Relaxed crystal structures

Y3ScO6 (R-3), no spin, relaxed in PBE:
{"group": "R-3", "cell": {"a": 9.486, "c": 11.024}, "sites": [["Y", "18f", 0.0411, 0.2668, 0.2061], ["Sc", "3a", 0, 0, 0], ["Sc", "3b", 0, 0, 0.5], ["O", "18f", 0.0277, 0.2096, 0.4033], ["O", "18f", 0.1856, 0.1579, 0.1206]]}

LaY2ScO6 (P-1), relaxed in PBE:
{"group": "P-1", "cell": {"a": 6.775, "b": 6.688, "c": 6.681, "alpha": 92.31, "beta": 92.15, "gamma": 91.98}, "sites": [["La", "2i", 0.2463, 0.4303, 0.937], ["Y", "2i", 0.9364, 0.2455, 0.4355], ["Y", "2i", 0.4297, 0.944, 0.2484], ["Sc", "1a", 0, 0, 0], ["Sc", "1h", 0.5, 0.5, 0.5], ["O", "2i", 0.4347, 0.5982, 0.2028], ["O", "2i", 0.1941, 0.4353, 0.5664], ["O", "2i", 0.5841, 0.1937, 0.4287], ["O", "2i", 0.3054, 0.077, 0.9605], ["O", "2i", 0.9658, 0.297, 0.1043], ["O", "2i", 0.0924, 0.9578, 0.3051]]}

SrLaScO4 (Aem2), relaxed in PBE:
{"group": "Aem2", "cell": {"a": 5.875, "b": 5.74, "c": 12.451}, "sites": [["Sc", "4c", 0.2506, 0.25, 0], ["La", "4c", 0.229, 0.25, 0.3528], ["Sr", "4c", 0.2612, 0.25, 0.6405], ["O", "4a", 0, 0, 0.011], ["O", "4b", 0.5, 0, 0.9678], ["O", "4c", 0.3116, 0.25, 0.1706], ["O", "4c", 0.1665, 0.25, 0.8269]]}
